Relaxed crystal structures

TlBiSe2 (R3m), relaxed in r2SCAN:
{"group": "R3m", "cell": {"a": 4.229, "c": 23.635}, "sites": [["Tl", "3a", 0, 0, 0.168], ["Bi", "3a", 0, 0, -0.0044], ["Se", "3a", 0, 0, 0.3978], ["Se", "3a", 0, 0, 0.5889]]}
